Relaxed crystal structures

LiHf6N8 (Fm-3m), relaxed in r2SCAN:
{"group": "Fm-3m", "cell": {"a": 8.885}, "sites": [["Li", "4a", 0, 0, 0], ["Hf", "24d", 0, 0.25, 0.25], ["N", "8c", 0.25, 0.25, 0.25], ["N", "24e", 0.2457, 0, 0]]}

MgHfTaN3 (P63mc), relaxed in r2SCAN:
{"group": "P6_3mc", "cell": {"a": 3.095, "c": 15.648}, "sites": [["Ta", "2a", 0, 0, 0], ["N", "2b", "1/3", "2/3", 0.0858], ["Hf", "2b", "1/3", "2/3", 0.669], ["N", "2a", 0, 0, 0.2461], ["Mg", "2b", "1/3", "2/3", 0.3363], ["N", "2b", "1/3", "2/3", 0.9169]]}

MgHfTaN3 (P-6m2), relaxed in r2SCAN:
{"group": "P-6m2", "cell": {"a": 3.089, "c": 15.769}, "sites": [["Ta", "1a", 0, 0, 0], ["N", "2h", "1/3", "2/3", 0.084], ["Hf", "2i", "2/3", "1/3", 0.1736], ["N", "2g", 0, 0, 0.2471], ["Mg", "2h", "1/3", "2/3", 0.3419], ["N", "2i", "2/3", "1/3", 0.417], ["Ta", "1b", 0, 0, 0.5]]}

ScHf4Ag2B8 (P3m1), relaxed in r2SCAN:
{"group": "P3m1", "cell": {"a": 3.136, "c": 20.833}, "sites": [["Sc", "1a", 0, 0, 0], ["Hf", "1a", 0, 0, 0.1658], ["Hf", "1a", 0, 0, 0.3325], ["Hf", "1a", 0, 0, 0.4997], ["Hf", "1a", 0, 0, 0.6648], ["Ag", "1b", "1/3", "2/3", 0.7774], ["Ag", "1c", "2/3", "1/3", 0.8858], ["B", "1b", "1/3", "2/3", 0.0815], ["B", "1c", "2/3", "1/3", 0.0815], ["B", "1b", "1/3", "2/3", 0.2491], ["B", "1c", "2/3", "1/3", 0.2491], ["B", "1b", "1/3", "2/3", 0.4161], ["B", "1c", "2/3", "1/3", 0.4162], ["B", "1b", "1/3", "2/3", 0.5833], ["B", "1c", "2/3", "1/3", 0.5839]]}

MgHfAgB3 (P-3m1), relaxed in r2SCAN:
{"group": "P-3m1", "cell": {"a": 3.107, "c": 17.223}, "sites": [["Hf", "2c", 0, 0, 0.101], ["Mg", "2c", 0, 0, 0.3033], ["Ag", "2d", "1/3", "2/3", 0.4329], ["B", "2d", "1/3", "2/3", 0.0001], ["B", "2d", "1/3", "2/3", 0.2027], ["B", "2d", "1/3", "2/3", 0.7978]]}

MgHfAuB3 (P-3m1), relaxed in r2SCAN:
{"group": "P-3m1", "cell": {"a": 3.112, "c": 16.999}, "sites": [["Hf", "2c", 0, 0, 0.1023], ["Mg", "2c", 0, 0, 0.3076], ["Au", "2d", "1/3", "2/3", 0.4305], ["B", "2d", "1/3", "2/3", 0.0001], ["B", "2d", "1/3", "2/3", 0.2051], ["B", "2d", "1/3", "2/3", 0.7953]]}

LiHfCdB3 (P-3m1), relaxed in r2SCAN:
{"group": "P-3m1", "cell": {"a": 3.102, "c": 17.814}, "sites": [["Hf", "2c", 0, 0, 0.0979], ["Li", "2c", 0, 0, 0.277], ["Cd", "2d", "1/3", "2/3", 0.4248], ["B", "2d", "1/3", "2/3", 0], ["B", "2d", "1/3", "2/3", 0.1949], ["B", "2d", "1/3", "2/3", 0.8055]]}

Mg2Hf2PdCdB6 (P3m1), relaxed in r2SCAN:
{"group": "P3m1", "cell": {"a": 3.114, "c": 17.104}, "sites": [["Hf", "1a", 0, 0, 0.1021], ["Hf", "1a", 0, 0, 0.8984], ["Mg", "1a", 0, 0, 0.3074], ["Mg", "1a", 0, 0, 0.6955], ["Pd", "1b", "1/3", "2/3", 0.425], ["Cd", "1c", "2/3", "1/3", 0.5519], ["B", "1b", "1/3", "2/3", 0.0004], ["B", "1c", "2/3", "1/3", 0.0002], ["B", "1b", "1/3", "2/3", 0.2039], ["B", "1c", "2/3", "1/3", 0.2033], ["B", "1b", "1/3", "2/3", 0.7964], ["B", "1c", "2/3", "1/3", 0.7961]]}

MgHfAgB3 (R-3m), relaxed in r2SCAN:
{"group": "R-3m", "cell": {"a": 3.108, "c": 51.568}, "sites": [["Hf", "6c", 0, 0, 0.0337], ["Mg", "6c", 0, 0, 0.1012], ["Ag", "6c", 0, 0, 0.1889], ["B", "6c", 0, 0, 0.3333], ["B", "6c", 0, 0, 0.4008], ["B", "6c", 0, 0, 0.2656]]}

MgHfAgB3 (P-3m1), relaxed in r2SCAN:
{"group": "P-3m1", "cell": {"a": 3.104, "c": 34.602}, "sites": [["Mg", "1a", 0, 0, 0], ["Mg", "1b", 0, 0, 0.5], ["Mg", "2c", 0, 0, 0.3033], ["Hf", "2c", 0, 0, 0.1023], ["Hf", "2c", 0, 0, 0.2029], ["Ag", "2d", "1/3", "2/3", 0.3685], ["Ag", "2d", "1/3", "2/3", 0.5651], ["B", "2d", "1/3", "2/3", 0.0518], ["B", "2d", "1/3", "2/3", 0.9482], ["B", "2d", "1/3", "2/3", 0.1526], ["B", "2d", "1/3", "2/3", 0.8475], ["B", "2d", "1/3", "2/3", 0.2535], ["B", "2d", "1/3", "2/3", 0.7467]]}
